Relaxed point defects in SrAl12O19 (P63/mmc)

Each is one defect in a periodic cell, named by the atoms that it adds and removes. Nearby atoms may have rearranged, and its site needn't be the most stable one. Unless it was free, the lattice is the bulk crystal's, which may come from another functional.

F in place of one O atom (Al72FO113Sr6, atomic moments summing to 0.4 μB), loosely relaxed in HSE06:
192
Lattice="8.3579 4.8255 0 0 9.6509 0 0 0 21.923" pbc="T T T"
Al 2.786 4.814 0.003
Al 5.574 9.646 0
Al 8.357 14.471 0
Al 0.003 6.423 0.606
Al 5.574 6.423 0.606
Al 2.789 11.253 0.596
O 1.489 5.564 1.146
O 4.089 5.564 1.145
O 7.061 5.569 1.147
O 0.001 8.142 1.141
O 5.577 8.143 1.143
O 1.308 10.396 1.147
O 4.272 10.396 1.15
O 6.874 10.394 1.148
O 0.013 3.208 1.224
O 2.79 3.313 1.151
O 2.789 8.027 1.202
O 5.565 12.859 1.224
Al 0.014 1.617 2.392
Al 1.395 4.013 2.396
Al 4.19 4.015 2.395
Al 6.962 4.021 2.387
Al 2.792 6.431 2.385
Al 1.395 8.813 2.361
Al 4.189 8.813 2.362
Al 6.982 8.846 2.388
Al 5.571 11.268 2.391
O 1.402 2.418 3.296
O 4.186 2.42 3.295
O 0.007 4.798 3.275
O 2.793 4.822 3.263
O 5.581 4.798 3.276
O 1.417 7.238 3.259
O 4.169 7.239 3.259
O 6.999 7.254 3.264
O 0.019 9.65 3.25
O 2.793 9.567 3.254
O 5.568 9.65 3.257
O 6.945 12.08 3.265
Al 2.797 11.14 4.102
Al 0.002 6.445 4.171
Al 5.588 6.446 4.172
Sr 2.797 8.059 5.433
Sr 8.288 8.078 5.443
Sr 5.673 12.908 5.433
O 1.568 0.944 5.5
F 2.805 3.252 5.505
O 1.269 5.738 5.504
O 4.337 5.736 5.498
O 6.878 5.734 5.499
O 0.024 7.942 5.499
O 5.583 7.934 5.5
O 4.04 10.597 5.499
O 7.094 10.557 5.493
Al 5.572 9.689 5.642
Al 0.039 0.041 5.662
Al 2.804 4.994 5.738
Al 0.014 6.465 6.794
Al 5.61 6.463 6.795
Al 2.801 11.153 6.87
O 2.804 4.862 7.633
O 5.595 9.658 7.639
O 1.406 2.447 7.663
O 4.188 2.433 7.686
O 0.018 4.816 7.705
O 5.588 4.821 7.686
O 4.181 7.246 7.721
O 1.432 7.267 7.72
O 7.029 7.261 7.71
O 2.809 9.57 7.703
O 0.044 9.674 7.666
O 6.961 12.089 7.692
Al 0.058 1.646 8.61
Al 1.387 4.028 8.58
Al 4.219 4.026 8.583
Al 6.97 4.032 8.567
Al 2.796 6.479 8.611
Al 1.437 8.848 8.635
Al 4.199 8.819 8.598
Al 7.006 8.843 8.585
Al 5.587 11.289 8.574
O 5.633 3.254 9.677
O 2.744 3.416 9.743
O 4.326 10.316 9.749
O 0.018 3.227 9.764
O 1.496 5.606 9.804
O 4.09 5.579 9.809
O 7.096 5.586 9.797
O 2.801 8.034 9.787
O 5.61 8.138 9.805
O 0.026 8.173 9.802
O 1.363 10.436 9.831
O 6.881 10.399 9.805
Al 5.593 6.419 10.34
Al 0 6.451 10.34
Al 2.983 11.372 10.437
Al 2.773 4.843 10.965
Al 8.353 4.824 10.964
Al 5.587 9.628 10.962
Al 5.384 12.756 11.502
Al 0 3.191 11.588
Al 2.766 8.048 11.605
O 1.48 4.068 12.092
O 4.032 4.157 12.15
O 2.748 6.328 12.101
O 8.326 6.296 12.102
O 5.556 6.431 12.139
O 1.258 8.885 12.104
O 4.27 8.893 12.094
O 6.862 8.86 12.095
O 5.622 11.059 12.149
O 8.352 11.241 12.139
O 6.995 13.687 12.063
O 2.712 11.212 12.229
Al 2.762 3.184 13.347
Al 1.352 5.637 13.337
Al 4.174 5.627 13.349
Al 6.909 5.604 13.312
Al 5.562 7.997 13.334
Al 4.143 10.444 13.346
Al 6.966 10.446 13.347
Al 8.311 12.827 13.311
Al 1.388 10.448 13.358
O 1.385 2.393 14.218
O 5.55 4.844 14.22
O 1.342 7.221 14.198
O 4.175 7.217 14.194
O 6.927 7.197 14.198
O 2.769 9.646 14.217
O 8.341 9.651 14.196
O 4.153 12.043 14.193
O 6.974 12.029 14.219
O 8.326 14.454 14.238
O 2.751 4.818 14.265
O 5.554 9.617 14.263
Al 2.761 8.023 15.141
Al 8.333 8.022 15.141
Al 5.558 12.854 15.135
Al 8.338 14.458 16.242
Al 2.766 4.81 16.256
Al 5.555 9.631 16.251
O 1.251 3.938 16.43
O 4.281 3.934 16.424
O 2.768 6.56 16.423
O 8.339 6.553 16.425
O 1.494 8.762 16.425
O 4.042 8.757 16.429
O 7.07 8.758 16.423
O 5.553 11.38 16.424
O 6.827 13.586 16.425
Sr 5.561 6.415 16.484
Sr 2.772 11.244 16.495
Sr 8.342 11.247 16.483
Al 2.777 8.029 17.743
Al 8.348 8.03 17.744
Al 5.561 12.854 17.741
O 1.404 2.391 18.673
O 2.779 4.814 18.697
O 5.564 4.834 18.673
O 1.37 7.218 18.677
O 4.189 7.217 18.677
O 6.941 7.217 18.676
O 5.567 9.64 18.701
O 2.779 9.659 18.674
O 8.351 9.659 18.675
O 4.155 12.042 18.674
O 6.975 12.042 18.674
O 8.35 14.465 18.704
Al 2.78 3.196 19.538
Al 1.379 5.623 19.539
Al 4.181 5.623 19.538
Al 6.949 5.623 19.539
Al 5.567 8.021 19.54
Al 1.394 10.449 19.538
Al 4.165 10.449 19.538
Al 6.969 10.45 19.539
Al 8.351 12.847 19.539
O 5.568 6.424 20.728
O 2.783 11.249 20.723
O 8.355 11.249 20.728
O 1.484 4.063 20.807
O 4.083 4.063 20.806
O 2.783 6.313 20.803
O 8.355 6.319 20.808
O 1.297 8.892 20.806
O 4.271 8.893 20.806
O 6.872 8.891 20.809
O 5.569 11.145 20.808
O 7.053 13.717 20.81
Al 0 3.208 21.322
Al 2.784 8.03 21.306
Al 5.568 12.859 21.322

F in place of one O atom (Al72FO113Sr6, charge -1), loosely relaxed in HSE06:
192
Lattice="8.3579 4.8255 0 0 9.6509 0 0 0 21.923" pbc="T T T"
Al 2.786 4.815 0.003
Al 5.574 9.646 0
Al 8.357 14.472 -0.001
Al 0.004 6.424 0.606
Al 5.574 6.424 0.606
Al 2.79 11.255 0.597
O 2.79 3.314 1.148
O 1.489 5.566 1.142
O 4.09 5.566 1.142
O 7.061 5.57 1.143
O 0.002 8.142 1.137
O 5.578 8.143 1.138
O 1.309 10.398 1.143
O 4.272 10.398 1.145
O 6.876 10.395 1.144
O 0.015 3.208 1.222
O 2.79 8.03 1.2
O 5.566 12.86 1.222
Al 0.016 1.619 2.392
Al 1.396 4.014 2.397
Al 4.192 4.016 2.396
Al 6.963 4.023 2.387
Al 2.794 6.434 2.385
Al 1.397 8.816 2.362
Al 4.19 8.816 2.362
Al 6.983 8.848 2.388
Al 5.572 11.27 2.392
O 0.02 9.651 3.236
O 5.569 9.651 3.241
O 1.405 2.419 3.292
O 4.186 2.42 3.29
O 0.009 4.801 3.269
O 2.794 4.824 3.251
O 5.582 4.801 3.27
O 1.417 7.24 3.253
O 4.172 7.241 3.253
O 6.999 7.255 3.259
O 2.795 9.572 3.25
O 6.947 12.081 3.259
Al 2.8 11.142 4.111
Al 0.004 6.448 4.175
Al 5.59 6.449 4.175
Sr 5.673 12.908 5.45
O 1.571 0.943 5.494
F 2.811 3.26 5.489
O 1.273 5.74 5.495
O 4.338 5.742 5.483
O 6.883 5.736 5.487
O 0.028 7.946 5.487
O 5.588 7.938 5.492
Sr 2.798 8.064 5.452
Sr 8.293 8.077 5.461
O 4.046 10.598 5.497
O 7.098 10.555 5.48
Al 0.042 0.043 5.696
Al 5.578 9.691 5.68
Al 2.808 5 5.753
Al 0.02 6.468 6.796
Al 5.615 6.464 6.796
Al 2.8 11.152 6.886
O 1.399 2.454 7.64
O 2.805 4.875 7.619
O 0.041 9.672 7.647
O 5.608 9.651 7.624
O 4.188 2.434 7.682
O 0.016 4.816 7.693
O 5.586 4.824 7.659
O 4.18 7.243 7.708
O 1.435 7.277 7.71
O 7.04 7.258 7.701
O 2.81 9.556 7.682
O 6.963 12.084 7.667
Al 0.074 1.641 8.627
Al 1.383 4.034 8.571
Al 4.223 4.029 8.591
Al 6.976 4.035 8.551
Al 2.79 6.483 8.614
Al 4.202 8.809 8.59
Al 7.009 8.834 8.591
Al 5.591 11.291 8.583
Al 1.441 8.863 8.653
O 5.682 3.283 9.625
O 2.705 3.463 9.705
O 4.347 10.256 9.711
O 0.015 3.231 9.754
O 1.487 5.628 9.803
O 4.092 5.588 9.806
O 7.091 5.589 9.788
O 2.805 8.028 9.778
O 5.625 8.118 9.801
O 0.025 8.166 9.794
O 1.325 10.412 9.808
O 6.889 10.396 9.802
Al 5.598 6.407 10.353
Al 8.35 11.286 10.354
Al 3.179 11.483 10.53
Al 8.351 4.821 10.962
Al 2.77 4.853 10.965
Al 5.594 9.618 10.964
Al 5.214 12.658 11.427
Al 0.009 3.177 11.576
Al 2.76 8.061 11.593
O 1.474 4.069 12.096
O 2.73 6.349 12.104
O 8.32 6.296 12.109
O 5.552 6.437 12.15
O 6.872 8.832 12.097
O 1.256 8.878 12.111
O 4.269 8.885 12.098
O 7.015 13.698 12.083
O 4.016 4.224 12.194
O 5.672 11.009 12.193
O 8.355 11.234 12.151
O 2.661 11.181 12.277
Al 2.759 3.181 13.338
Al 1.349 5.644 13.331
Al 6.902 5.585 13.294
Al 5.569 7.99 13.33
Al 4.141 10.441 13.338
Al 8.292 12.829 13.294
Al 4.171 5.635 13.361
Al 1.38 10.442 13.371
Al 6.971 10.438 13.36
O 1.384 2.394 14.241
O 5.549 4.855 14.247
O 1.33 7.223 14.209
O 4.176 7.22 14.208
O 6.924 7.184 14.209
O 2.77 9.643 14.241
O 8.344 9.649 14.209
O 4.152 12.042 14.195
O 6.984 12.021 14.246
O 2.738 4.824 14.282
O 5.554 9.601 14.281
O 8.325 14.453 14.254
Al 2.754 8.021 15.139
Al 8.328 8.016 15.138
Al 5.558 12.854 15.125
Al 2.76 4.808 16.225
Al 5.55 9.627 16.224
Al 8.334 14.456 16.215
O 1.247 3.938 16.442
O 4.273 3.93 16.429
O 8.335 6.549 16.435
O 2.763 6.556 16.43
O 1.488 8.76 16.436
O 4.041 8.753 16.442
O 7.066 8.756 16.43
O 5.546 11.376 16.429
O 6.824 13.584 16.435
Sr 5.56 6.412 16.465
Sr 2.771 11.244 16.477
Sr 8.34 11.249 16.465
Al 2.776 8.029 17.739
Al 8.347 8.03 17.74
Al 5.557 12.852 17.734
O 1.402 2.391 18.678
O 2.778 4.814 18.71
O 5.562 4.832 18.677
O 1.37 7.218 18.682
O 4.186 7.217 18.682
O 6.941 7.218 18.681
O 5.566 9.639 18.713
O 2.778 9.658 18.679
O 8.349 9.658 18.681
O 4.155 12.042 18.679
O 6.972 12.042 18.677
O 8.348 14.465 18.714
Al 2.779 3.196 19.537
Al 1.377 5.623 19.538
Al 4.18 5.622 19.537
Al 6.947 5.623 19.538
Al 5.565 8.021 19.539
Al 1.393 10.449 19.537
Al 4.164 10.449 19.537
Al 6.968 10.45 19.538
Al 8.349 12.847 19.538
O 5.568 6.424 20.729
O 2.783 11.25 20.724
O 8.354 11.25 20.729
O 1.483 4.063 20.811
O 4.083 4.063 20.809
O 2.782 6.315 20.807
O 8.355 6.321 20.811
O 1.297 8.893 20.808
O 4.269 8.893 20.81
O 6.872 8.891 20.812
O 5.569 11.146 20.811
O 7.052 13.716 20.812
Al 0 3.208 21.322
Al 2.783 8.031 21.305
Al 5.568 12.86 21.321

One interstitial H atom (Al24HO38Sr2, net moment 1 μB), relaxed in r2SCAN with the lattice free:
65
Lattice="2.7926 4.8186 0.0039 2.7925 -4.8186 -0.0039 0 -0.0177 -22.125" pbc="T T T"
Al 2.794 1.582 -21.545
O 2.794 3.291 -21.053
O 2.794 -1.627 -20.955
O 1.31 0.728 -21.043
O 4.279 0.728 -21.043
Al 2.794 -3.222 -19.761
Al 1.415 -0.831 -19.769
Al 4.174 -0.831 -19.769
O 2.794 4.773 -18.989
O 1.397 -2.423 -18.895
O 2.794 -0.039 -18.867
O 1.399 2.396 -18.891
Al 2.795 1.602 -17.915
H 2.795 -3.491 -17.639
Sr 2.794 -1.506 -16.609
O 2.794 3.083 -16.558
O 1.57 0.814 -16.503
O 4.018 0.814 -16.503
Al 2.794 -4.802 -16.273
Al 2.795 1.619 -15.243
O 2.794 -4.808 -14.342
O 1.422 -2.381 -14.311
O 4.167 -2.381 -14.311
O 2.794 -0.002 -14.269
Al 2.794 -3.171 -13.425
Al 1.422 -0.806 -13.414
Al 4.166 -0.806 -13.414
O 2.794 -1.602 -12.24
O 1.293 0.754 -12.195
O 4.296 0.755 -12.195
O 2.794 3.334 -12.199
Al 2.794 1.608 -11.66
Al 2.794 -4.813 -11.041
Al 2.794 -1.604 -10.419
O 2.794 -3.319 -9.921
O 1.304 -0.749 -9.924
O 4.285 -0.749 -9.924
O 2.794 1.606 -9.85
Al 1.406 0.804 -8.648
Al 4.183 0.804 -8.648
Al 2.794 3.198 -8.646
O 0.002 -0.004 -7.823
O 2.794 0.014 -7.785
O 1.416 2.395 -7.779
O 4.172 2.395 -7.779
Al 2.794 -1.612 -6.843
Sr 2.794 1.599 -5.583
O 2.794 -3.077 -5.52
O 1.518 -0.873 -5.518
O 4.071 -0.873 -5.518
Al 0.002 -0.005 -5.301
Al 2.794 -1.612 -4.228
O 0.002 -0.006 -3.334
O 2.794 0.017 -3.291
O 1.42 2.391 -3.291
O 4.169 2.391 -3.291
Al 1.421 0.808 -2.413
Al 4.168 0.808 -2.413
Al 2.794 3.179 -2.411
O 2.794 -3.332 -1.192
O 1.298 -0.751 -1.192
O 4.291 -0.751 -1.192
O 2.794 1.598 -1.24
Al 2.794 -1.609 -0.651
Al 2.794 4.813 -0.024
